Relaxed point defects in Li2TaNbO6 (R3)

Each is one defect in a periodic cell, named by the atoms that it adds and removes. Nearby atoms may have rearranged, and its site needn't be the most stable one. Unless it was free, the lattice is the bulk crystal's, which may come from another functional.

Tc in place of one Ta atom (Li16Nb8O48Ta7Tc, charge +2), loosely relaxed in r2SCAN:
80
Lattice="-5.1363 -8.8963 0 -10.2726 0 0 -5.1363 -2.9654 -9.2268" pbc="T T T"
Li -5.134 -2.968 -9.189
Ta -17.986 -10.388 -8.559
Ta -12.832 -10.378 -8.56
Ta -15.414 -5.92 -8.558
Tc -10.274 -5.916 -8.559
O -11.15 -7.187 -7.717
O -8.755 -6.072 -7.686
O -10.921 -4.536 -7.695
O -8.74 -2.819 -7.651
O -16.323 -10.606 -7.618
O -11.19 -10.577 -7.628
O -13.472 -8.829 -7.622
O -8.344 -8.822 -7.646
O -16.438 -7.256 -7.626
O -13.74 -6.157 -7.643
O -5.794 -4.402 -7.633
O -13.837 -2.822 -7.633
Li -15.411 -8.895 -7.029
Li -10.229 -8.953 -6.919
Li -12.92 -4.46 -6.906
Li -7.675 -4.381 -6.915
Nb -7.645 -7.491 -6.186
Nb -12.939 -7.423 -6.185
Nb -5.135 -2.964 -6.225
Nb -10.228 -2.87 -6.187
O -9.375 -7.612 -5.363
O -12.173 -5.872 -5.363
O -9.273 -4.311 -5.355
O -11.92 -3.184 -5.35
O -14.708 -10.289 -5.257
O -9.609 -10.312 -5.318
O -16.971 -8.806 -5.255
O -11.837 -8.738 -5.344
O -14.552 -7.592 -5.26
O -7.061 -5.88 -5.347
O -14.399 -4.315 -5.317
O -6.81 -3.172 -5.322
Li -10.273 -5.934 -4.628
Li -5.16 -5.882 -4.585
Li -7.649 -1.494 -4.589
Li -2.599 -1.535 -4.595
Ta -12.83 -4.456 -3.951
Ta -7.718 -4.456 -3.951
Ta -10.274 -8.881 -3.949
Ta -15.411 -8.891 -3.838
O -13.75 -9.058 -2.96
O -8.637 -9.101 -2.996
O -10.94 -7.362 -3.037
O -5.831 -7.376 -2.97
O -13.838 -5.773 -3.009
O -8.703 -5.797 -3.038
O -6.06 -4.652 -3.022
O -11.182 -4.642 -3.031
O -8.35 -2.925 -3.007
O -3.217 -2.918 -3.033
O -11.246 -1.364 -2.965
O -6.138 -1.33 -3.029
Li -5.135 -2.97 -2.392
Li -12.822 -7.377 -2.321
Li -7.744 -7.411 -2.319
Li -10.246 -3.004 -2.324
Nb -10.272 -5.93 -1.637
Nb -5.136 -5.916 -1.613
Nb -7.691 -1.478 -1.617
Nb -2.565 -1.491 -1.622
O -12.158 -8.862 -0.664
O -7.064 -8.848 -0.687
O -14.402 -7.259 -0.686
O -9.251 -7.258 -0.703
O -11.935 -6.161 -0.711
O -6.792 -6.112 -0.669
O -9.634 -4.382 -0.706
O -4.506 -4.356 -0.656
O -11.869 -2.832 -0.66
O -9.355 -1.701 -0.692
O -6.649 -2.813 -0.646
O -4.249 -1.751 -0.647
Li -10.241 -8.847 -0.024
Li -12.816 -4.503 -0.03
Li -7.752 -4.445 -0.029

Tc in place of one Ta atom (Li16Nb8O48Ta7Tc, atomic moments summing to 1.9 μB), loosely relaxed in r2SCAN:
80
Lattice="-5.1363 -8.8963 0 -10.2726 0 0 -5.1363 -2.9654 -9.2268" pbc="T T T"
Li -12.818 -7.409 -9.194
Li -15.406 -2.972 -9.213
Li -10.259 -2.979 -9.22
Ta -17.982 -10.382 -8.559
Ta -12.837 -10.383 -8.559
Ta -15.418 -5.924 -8.555
Tc -10.261 -5.893 -8.58
O -16.329 -10.583 -7.626
O -11.189 -10.562 -7.623
O -13.501 -8.855 -7.633
O -8.368 -8.85 -7.639
O -16.435 -7.262 -7.642
O -11.267 -7.237 -7.572
O -13.78 -6.124 -7.615
O -8.695 -6.125 -7.639
O -10.945 -4.466 -7.631
O -5.806 -4.397 -7.639
O -13.836 -2.827 -7.634
O -8.706 -2.824 -7.639
Li -10.261 -8.873 -6.968
Li -7.707 -4.432 -6.957
Li -15.387 -8.888 -6.949
Li -12.859 -4.475 -6.945
Nb -12.788 -7.416 -6.258
Nb -7.701 -7.439 -6.226
Nb -10.27 -2.957 -6.236
Nb -5.131 -2.959 -6.229
O -14.743 -10.34 -5.301
O -9.601 -10.327 -5.302
O -16.981 -8.769 -5.303
O -11.839 -8.781 -5.293
O -14.506 -7.636 -5.318
O -9.374 -7.625 -5.311
O -12.198 -5.871 -5.283
O -7.049 -5.874 -5.33
O -14.418 -4.311 -5.3
O -9.274 -4.324 -5.33
O -11.946 -3.171 -5.323
O -6.812 -3.171 -5.323
Li -15.393 -5.953 -4.629
Li -10.279 -5.943 -4.618
Li -12.83 -1.494 -4.579
Li -7.698 -1.496 -4.615
Ta -15.384 -8.87 -3.938
Ta -10.278 -8.897 -3.935
Ta -7.707 -4.452 -3.948
Ta -12.839 -4.443 -3.936
O -13.746 -9.083 -2.994
O -8.624 -9.085 -3.004
O -10.941 -7.37 -3.021
O -5.803 -7.362 -3.016
O -13.839 -5.768 -2.992
O -8.699 -5.792 -3.028
O -11.189 -4.632 -3.009
O -6.06 -4.631 -3.009
O -8.365 -2.926 -3.017
O -3.234 -2.911 -3.016
O -6.118 -1.353 -3.006
O -11.254 -1.329 -3.028
Li -12.836 -7.396 -2.34
Li -7.701 -7.417 -2.338
Li -10.277 -2.953 -2.347
Li -5.124 -2.957 -2.329
Nb -10.263 -5.927 -1.619
Nb -5.144 -5.92 -1.614
Nb -7.693 -1.49 -1.617
Nb -2.56 -1.473 -1.621
O -12.174 -8.848 -0.684
O -7.025 -8.823 -0.7
O -14.411 -7.271 -0.693
O -9.275 -7.28 -0.697
O -11.942 -6.137 -0.705
O -6.82 -6.126 -0.703
O -9.603 -4.397 -0.688
O -11.836 -2.833 -0.706
O -6.673 -2.814 -0.66
O -9.366 -1.695 -0.699
O -4.196 -1.665 -0.663
O -4.527 -4.385 -0.648
Li -2.577 -4.454 -0.008

Tc in place of one Ta atom (Li16Nb8O48Ta7Tc, charge -2, atomic moments summing to 1.9 μB), loosely relaxed in r2SCAN:
80
Lattice="-5.1363 -8.8963 0 -10.2726 0 0 -5.1363 -2.9654 -9.2268" pbc="T T T"
Li -12.796 -7.406 -9.204
Li -7.748 -7.39 -9.201
Li -10.261 -3.023 -9.185
Tc -10.258 -5.926 -8.654
Ta -17.984 -10.384 -8.554
Ta -12.813 -10.381 -8.588
Ta -15.422 -5.927 -8.556
O -16.33 -10.551 -7.63
O -11.169 -10.552 -7.625
O -13.518 -8.858 -7.636
O -8.378 -8.876 -7.626
O -16.393 -7.282 -7.636
O -8.607 -6.154 -7.597
O -13.78 -6.111 -7.628
O -10.912 -4.371 -7.577
O -5.815 -4.4 -7.632
O -13.824 -2.843 -7.628
O -8.675 -2.795 -7.62
O -11.291 -7.193 -7.522
Li -10.259 -8.857 -6.965
Li -12.818 -4.498 -6.955
Li -7.735 -4.439 -6.978
Li -15.401 -8.907 -6.906
Nb -12.776 -7.451 -6.305
Nb -7.734 -7.355 -6.272
Nb -10.299 -3.033 -6.3
Nb -5.134 -2.958 -6.225
O -14.759 -10.319 -5.311
O -9.589 -10.331 -5.298
O -11.83 -8.799 -5.288
O -16.992 -8.743 -5.321
O -14.511 -7.593 -5.307
O -9.375 -7.626 -5.296
O -12.219 -5.87 -5.259
O -7.02 -5.856 -5.3
O -14.434 -4.311 -5.294
O -9.255 -4.313 -5.29
O -11.967 -3.144 -5.289
O -6.801 -3.149 -5.305
Li -17.942 -10.357 -4.598
Li -15.39 -5.968 -4.6
Li -10.289 -5.936 -4.629
Li -7.752 -1.485 -4.611
Ta -15.392 -8.891 -4.023
Ta -12.815 -4.447 -3.97
Ta -10.284 -8.899 -3.939
Ta -7.707 -4.451 -3.938
O -13.745 -9.087 -3.024
O -8.625 -9.078 -3.005
O -10.945 -7.373 -3.015
O -5.808 -7.378 -3.021
O -13.83 -5.752 -2.976
O -8.691 -5.798 -3.015
O -11.174 -4.635 -3.01
O -6.056 -4.622 -3.007
O -8.369 -2.926 -3.004
O -3.247 -2.923 -3.011
O -6.109 -1.359 -3.005
O -11.258 -1.32 -3.028
Li -12.855 -7.416 -2.357
Li -10.288 -2.933 -2.354
Li -7.676 -7.426 -2.338
Li -5.132 -2.98 -2.297
Nb -2.563 -1.5 -1.655
Nb -5.12 -5.957 -1.644
Nb -10.271 -5.926 -1.61
Nb -7.708 -1.469 -1.625
O -12.157 -8.83 -0.698
O -7.035 -8.824 -0.682
O -14.393 -7.317 -0.7
O -9.295 -7.29 -0.693
O -11.946 -6.116 -0.699
O -6.837 -6.12 -0.7
O -9.589 -4.398 -0.691
O -11.821 -2.848 -0.706
O -6.723 -2.779 -0.666
O -9.387 -1.678 -0.702
O -4.179 -1.692 -0.682
O -4.548 -4.47 -0.62
Li -0.01 -0.011 -0.007

Tc in place of one Ta atom (Li16Nb8O48Ta7Tc, charge -4), loosely relaxed in r2SCAN:
80
Lattice="-5.1363 -8.8963 0 -10.2726 0 0 -5.1363 -2.9654 -9.2268" pbc="T T T"
Li -12.759 -7.372 -9.195
Li -7.796 -7.374 -9.186
Li -10.257 -3.093 -9.197
Tc -10.275 -5.946 -8.682
Ta -17.988 -10.414 -8.573
Ta -12.8 -10.382 -8.597
Ta -15.429 -5.924 -8.568
O -11.159 -10.553 -7.619
O -16.321 -10.547 -7.626
O -13.532 -8.875 -7.633
O -8.364 -8.905 -7.614
O -16.358 -7.304 -7.628
O -13.775 -6.1 -7.639
O -5.833 -4.41 -7.618
O -13.809 -2.869 -7.614
O -8.659 -2.797 -7.617
O -11.301 -7.202 -7.522
O -8.61 -6.201 -7.542
O -10.853 -4.396 -7.534
Li -10.241 -8.834 -6.954
Li -12.781 -4.53 -6.98
Li -7.781 -4.465 -6.973
Li -15.411 -8.915 -6.868
Nb -12.772 -7.468 -6.329
Nb -7.716 -7.341 -6.305
Nb -10.316 -3.018 -6.329
Nb -5.133 -2.97 -6.223
O -9.576 -10.353 -5.291
O -14.715 -10.318 -5.299
O -16.968 -8.791 -5.316
O -11.815 -8.821 -5.283
O -14.518 -7.586 -5.302
O -9.363 -7.648 -5.279
O -12.21 -5.87 -5.261
O -6.992 -5.847 -5.277
O -14.44 -4.325 -5.284
O -9.241 -4.318 -5.278
O -11.969 -3.143 -5.272
O -6.792 -3.135 -5.296
Li -10.274 -5.941 -4.676
Li -12.891 -10.368 -4.589
Li -17.923 -10.35 -4.602
Li -15.4 -5.99 -4.592
Ta -15.395 -8.9 -4.037
Ta -10.287 -8.894 -3.955
Ta -12.804 -4.456 -3.981
Ta -7.714 -4.468 -3.951
O -8.627 -9.082 -2.996
O -13.733 -9.047 -3.039
O -10.94 -7.372 -3.007
O -5.825 -7.386 -3.027
O -13.812 -5.759 -2.967
O -8.68 -5.809 -2.999
O -11.167 -4.642 -3.003
O -6.057 -4.597 -3.008
O -8.38 -2.932 -3.013
O -3.25 -2.941 -3.004
O -6.092 -1.362 -3.003
O -11.223 -1.341 -3.014
Li -12.851 -7.444 -2.359
Li -7.662 -7.438 -2.35
Li -10.29 -2.932 -2.333
Li -5.133 -2.985 -2.246
Nb -5.114 -5.957 -1.661
Nb -2.566 -1.5 -1.674
Nb -10.27 -5.933 -1.601
Nb -7.722 -1.492 -1.642
O -12.142 -8.821 -0.689
O -7.029 -8.818 -0.677
O -14.391 -7.332 -0.674
O -9.306 -7.309 -0.685
O -11.944 -6.101 -0.688
O -6.846 -6.117 -0.689
O -9.561 -4.413 -0.688
O -11.81 -2.889 -0.698
O -9.426 -1.677 -0.698
O -4.586 -4.483 -0.624
O -6.727 -2.709 -0.639
O -4.106 -1.752 -0.625
Li -10.285 -0.022 -0.04

Tc in place of one Ta atom (Li16Nb8O48Ta7Tc, charge -3, atomic moments summing to 1 μB), loosely relaxed in r2SCAN:
80
Lattice="-5.1363 -8.8963 0 -10.2726 0 0 -5.1363 -2.9654 -9.2268" pbc="T T T"
Li -12.789 -7.389 -9.2
Li -7.767 -7.374 -9.193
Li -10.254 -3.045 -9.194
Tc -10.281 -5.929 -8.672
Ta -17.984 -10.39 -8.557
Ta -12.808 -10.374 -8.595
Ta -15.424 -5.917 -8.573
O -16.328 -10.548 -7.63
O -11.165 -10.547 -7.624
O -13.531 -8.863 -7.635
O -8.377 -8.884 -7.627
O -16.384 -7.289 -7.642
O -13.781 -6.099 -7.637
O -10.905 -4.366 -7.586
O -5.828 -4.4 -7.627
O -13.822 -2.847 -7.623
O -8.668 -2.792 -7.62
O -11.303 -7.203 -7.515
O -8.633 -6.178 -7.542
Li -10.252 -8.842 -6.951
Li -12.807 -4.505 -6.969
Li -7.752 -4.449 -6.982
Li -15.408 -8.905 -6.891
Nb -12.777 -7.455 -6.319
Nb -7.716 -7.333 -6.292
Nb -10.297 -3.031 -6.308
Nb -5.137 -2.961 -6.226
O -14.747 -10.322 -5.313
O -9.586 -10.344 -5.293
O -16.984 -8.766 -5.32
O -11.825 -8.81 -5.288
O -14.521 -7.589 -5.303
O -9.361 -7.643 -5.276
O -12.217 -5.865 -5.262
O -7.005 -5.846 -5.291
O -14.44 -4.314 -5.292
O -9.255 -4.316 -5.291
O -11.968 -3.142 -5.287
O -6.804 -3.14 -5.302
Li -17.934 -10.352 -4.595
Li -12.889 -10.367 -4.599
Li -15.388 -5.976 -4.597
Li -10.284 -5.947 -4.647
Ta -15.405 -8.891 -4.034
Ta -10.286 -8.89 -3.952
Ta -12.81 -4.445 -3.978
Ta -7.706 -4.45 -3.939
O -13.745 -9.072 -3.041
O -8.63 -9.079 -2.996
O -10.947 -7.366 -3.013
O -5.818 -7.374 -3.022
O -8.686 -5.798 -3.012
O -13.823 -5.746 -2.971
O -11.17 -4.633 -3.011
O -6.056 -4.61 -3.005
O -8.379 -2.926 -3.012
O -3.252 -2.927 -3.009
O -6.101 -1.356 -3.008
O -11.241 -1.331 -3.028
Li -12.858 -7.426 -2.364
Li -7.675 -7.429 -2.343
Li -5.133 -2.968 -2.273
Li -10.288 -2.927 -2.343
Nb -5.119 -5.962 -1.652
Nb -2.564 -1.492 -1.667
Nb -10.274 -5.926 -1.61
Nb -7.71 -1.472 -1.633
O -12.153 -8.826 -0.693
O -7.033 -8.811 -0.685
O -14.391 -7.321 -0.698
O -9.301 -7.294 -0.692
O -11.947 -6.109 -0.695
O -6.843 -6.112 -0.694
O -9.578 -4.405 -0.692
O -11.817 -2.867 -0.706
O -6.732 -2.771 -0.678
O -9.415 -1.671 -0.703
O -4.569 -4.47 -0.616
O -4.131 -1.715 -0.644
Li -10.286 -0.014 -0.02

Tc in place of one Ta atom (Li16Nb8O48Ta7Tc, charge -1, atomic moments summing to 2.8 μB), loosely relaxed in r2SCAN:
80
Lattice="-5.1363 -8.8963 0 -10.2726 0 0 -5.1363 -2.9654 -9.2268" pbc="T T T"
Li -12.812 -7.408 -9.207
Li -7.723 -7.4 -9.191
Li -15.409 -2.973 -9.221
Li -10.269 -3.001 -9.198
Ta -17.979 -10.381 -8.553
Ta -12.835 -10.379 -8.557
Ta -15.412 -5.927 -8.553
Tc -10.272 -5.929 -8.627
O -16.327 -10.566 -7.63
O -11.181 -10.56 -7.624
O -13.505 -8.852 -7.636
O -8.372 -8.869 -7.628
O -16.398 -7.276 -7.639
O -11.277 -7.25 -7.579
O -13.77 -6.111 -7.622
O -8.618 -6.141 -7.589
O -10.917 -4.391 -7.591
O -5.81 -4.401 -7.633
O -13.832 -2.835 -7.632
O -8.681 -2.815 -7.627
Li -10.254 -8.871 -6.967
Li -12.826 -4.473 -6.967
Li -7.725 -4.447 -6.959
Li -15.401 -8.896 -6.922
Nb -12.779 -7.413 -6.269
Nb -7.734 -7.361 -6.266
Nb -10.298 -3.018 -6.267
Nb -5.133 -2.962 -6.227
O -14.759 -10.333 -5.322
O -9.599 -10.331 -5.298
O -11.84 -8.782 -5.294
O -16.984 -8.74 -5.316
O -14.495 -7.616 -5.326
O -9.377 -7.629 -5.298
O -12.19 -5.867 -5.285
O -7.023 -5.859 -5.299
O -14.421 -4.316 -5.297
O -9.263 -4.31 -5.288
O -11.962 -3.159 -5.301
O -6.804 -3.158 -5.309
Li -17.954 -10.358 -4.599
Li -15.391 -5.963 -4.616
Li -10.272 -5.938 -4.62
Li -7.735 -1.488 -4.613
Ta -15.409 -8.892 -3.995
Ta -10.281 -8.898 -3.936
Ta -12.839 -4.441 -3.94
Ta -7.7 -4.45 -3.935
O -13.762 -9.092 -3.022
O -8.629 -9.085 -2.998
O -10.944 -7.371 -3.016
O -5.795 -7.37 -3.023
O -13.833 -5.781 -3.003
O -8.694 -5.794 -3.016
O -11.189 -4.633 -3.008
O -6.05 -4.624 -3.001
O -8.368 -2.926 -3.009
O -3.245 -2.922 -3.006
O -6.121 -1.353 -3.01
O -11.273 -1.334 -3.033
Li -10.279 -2.943 -2.352
Li -12.851 -7.421 -2.349
Li -7.686 -7.421 -2.346
Li -5.14 -2.964 -2.312
Nb -10.27 -5.929 -1.612
Nb -5.133 -5.938 -1.622
Nb -7.708 -1.475 -1.621
Nb -2.559 -1.481 -1.623
O -12.17 -8.832 -0.702
O -7.029 -8.826 -0.698
O -14.405 -7.295 -0.696
O -9.282 -7.284 -0.69
O -11.944 -6.125 -0.7
O -6.817 -6.129 -0.708
O -9.597 -4.397 -0.692
O -4.494 -4.429 -0.66
O -11.833 -2.838 -0.703
O -6.726 -2.797 -0.667
O -9.389 -1.682 -0.706
O -4.198 -1.68 -0.674

Tc in place of one Ta atom (Li38Nb19O114Ta18Tc, charge +1, atomic moments summing to 0.9 μB), loosely relaxed in r2SCAN:
190
Lattice="7.7044 10.379 4.6134 12.8407 -1.4827 -4.6134 -5.1363 11.8617 -4.6134" pbc="T T T"
O 9.358 7.223 -7.638
O 7.04 8.947 -7.643
O 4.136 10.531 -7.625
O 9.277 10.516 -7.644
O 6.79 11.677 -7.633
O 9.611 13.381 -7.641
Li 5.135 8.901 -6.95
Li 7.707 13.344 -6.951
Li 10.27 8.894 -6.947
Nb 10.274 5.932 -6.223
Nb 2.564 10.374 -6.221
Nb 7.704 10.377 -6.233
Nb 10.273 14.827 -6.229
O -1.929 11.912 -5.351
O 11.169 1.279 -5.323
O 11.283 4.58 -5.314
O 8.606 5.735 -5.308
O 5.8 7.472 -5.31
O 10.935 7.47 -5.305
O 3.565 9.033 -5.301
O 8.711 9.032 -5.315
O 0.881 10.167 -5.316
O 6.036 10.174 -5.315
O 11.172 10.181 -5.313
O 3.231 11.916 -5.303
O 8.364 11.921 -5.315
O 6.139 13.481 -5.311
O 11.273 13.478 -5.312
O 8.606 14.63 -5.312
O 10.934 16.376 -5.315
O 13.854 17.945 -5.343
Li 10.271 2.966 -4.593
Li 2.575 7.407 -4.586
Li 7.707 7.415 -4.593
Li 12.842 7.412 -4.591
Li -0.007 11.855 -4.601
Li 5.141 11.853 -4.599
Li 10.268 11.859 -4.595
Li 7.703 16.309 -4.589
Li 12.841 16.316 -4.6
Ta 10.271 0.003 -3.929
Ta 7.704 4.452 -3.931
Ta 12.835 4.458 -3.923
Ta 0.034 8.882 -3.905
Ta 5.141 8.887 -3.933
Ta 10.271 8.9 -3.931
Ta -2.574 13.337 -3.945
Ta 2.566 13.34 -3.931
Ta 7.701 13.347 -3.939
Ta 12.833 13.342 -3.93
Ta 10.262 17.783 -3.923
Ta 15.408 17.799 -3.945
O 9.607 1.536 -3.019
O 6.71 3.109 -3.018
O 11.849 3.108 -3.016
O 4.221 4.262 -3.011
O 9.357 4.262 -3.013
O 14.493 4.254 -3.017
O 1.904 5.975 -3.012
O 7.038 5.976 -3.014
O 12.171 5.978 -3.015
O -0.984 7.553 -3.005
O 4.148 7.55 -3.012
O 9.278 7.567 -3.007
O 14.42 7.554 -3.013
O 1.673 8.714 -3.002
O 6.795 8.71 -3.013
O 11.928 8.709 -3.016
O -0.665 10.414 -3.019
O 4.488 10.414 -3.001
O 9.601 10.427 -3.016
O 14.744 10.418 -3.014
O 1.583 12 -3.012
O 6.719 12 -3.018
O 11.841 12.007 -3.009
O -0.915 13.137 -3.038
O 4.229 13.147 -3.004
O 9.352 13.157 -3.014
O 14.49 13.151 -3.016
O 1.909 14.869 -3.013
O 7.037 14.874 -3.016
O 12.174 14.874 -3.017
O 9.277 16.45 -3.013
O 4.146 16.462 -3.011
O 14.413 16.466 -3.032
O 6.786 17.614 -3.009
O 11.926 17.608 -3.02
O 9.609 19.319 -3.011
Li 7.703 1.481 -2.334
Li -0.001 5.925 -2.336
Li 5.139 5.929 -2.332
Li 10.269 5.937 -2.333
Li 15.411 5.925 -2.338
Li 2.584 10.38 -2.323
Li 7.71 10.377 -2.335
Li 12.835 10.381 -2.336
Li -0.004 14.82 -2.34
Li 5.136 14.835 -2.335
Li 10.27 14.827 -2.331
Li 15.404 14.832 -2.338
Li 7.716 19.278 -2.345
Nb 0.001 2.988 -1.611
Nb 5.147 2.971 -1.611
Nb 10.271 2.966 -1.615
Nb 2.581 7.397 -1.602
Nb 7.7 7.416 -1.61
Nb 12.844 7.419 -1.613
Nb 17.94 7.426 -1.6
Nb -0.003 11.858 -1.617
Nb 5.142 11.872 -1.628
Nb 10.256 11.87 -1.612
Nb 15.401 11.864 -1.611
Nb 2.566 16.306 -1.609
Nb 7.694 16.308 -1.609
Nb 12.839 16.31 -1.619
Nb 5.176 20.682 -1.584
O 1.006 1.602 -0.739
O 6.144 1.619 -0.691
O 3.47 2.767 -0.705
O 8.609 2.765 -0.691
O 0.671 4.491 -0.687
O 5.807 4.51 -0.689
O 10.933 4.51 -0.688
O 3.576 6.054 -0.687
O 8.706 6.067 -0.697
O 13.843 6.069 -0.693
O 0.905 7.208 -0.693
O 6.028 7.224 -0.695
O 11.171 7.214 -0.707
O 16.297 7.235 -0.687
O 3.239 8.945 -0.689
O 8.337 8.949 -0.657
O 13.492 8.959 -0.687
O 18.633 8.963 -0.696
O 1.01 10.514 -0.698
O 6.212 10.54 -0.667
O 11.245 10.516 -0.683
O 16.402 10.517 -0.692
O 3.488 11.651 -0.695
O 8.593 11.675 -0.673
O 13.724 11.663 -0.695
O 0.656 13.4 -0.699
O 5.808 13.393 -0.684
O 10.934 13.41 -0.696
O 16.066 13.403 -0.694
O 3.575 14.953 -0.695
O 8.705 14.968 -0.695
O 13.847 14.969 -0.702
O 0.901 16.111 -0.693
O 6.032 16.106 -0.689
O 11.173 16.114 -0.696
O 3.237 17.85 -0.698
O 8.365 17.848 -0.684
O 6.121 19.368 -0.669
O 3.454 20.571 -0.744
Li 2.578 4.441 0.033
Li 7.711 4.446 0.028
Li 5.141 8.911 0.006
Li 10.271 8.866 -0.041
Li 15.393 8.907 0.04
Li 20.54 8.898 -0.002
Li 2.563 13.335 0.023
Li 7.715 13.352 0.013
Li 12.837 13.354 0.021
Li 5.126 17.76 0.054
Ta 5.147 5.931 0.686
Ta 10.271 5.927 0.673
Ta 2.563 10.377 0.678
Tc 7.702 10.397 0.663
Ta 12.829 10.397 0.678
Ta 5.121 14.818 0.683
Ta 10.276 14.828 0.679
O 9.223 10.264 1.515
O 4.149 4.598 1.603
O 6.8 5.742 1.602
O 4.498 7.475 1.595
O 9.604 7.496 1.567
O 6.744 9.115 1.563
O 11.796 9.061 1.589
O 4.233 10.185 1.587
O 14.471 10.186 1.609
O 7.012 11.829 1.583
O 12.166 11.919 1.6
O 4.134 13.479 1.603
O 9.268 13.481 1.584
O 6.787 14.608 1.594
O 4.474 16.348 1.602
Li 7.716 7.414 2.266
Li 5.107 11.847 2.306
Li 10.292 11.932 2.32
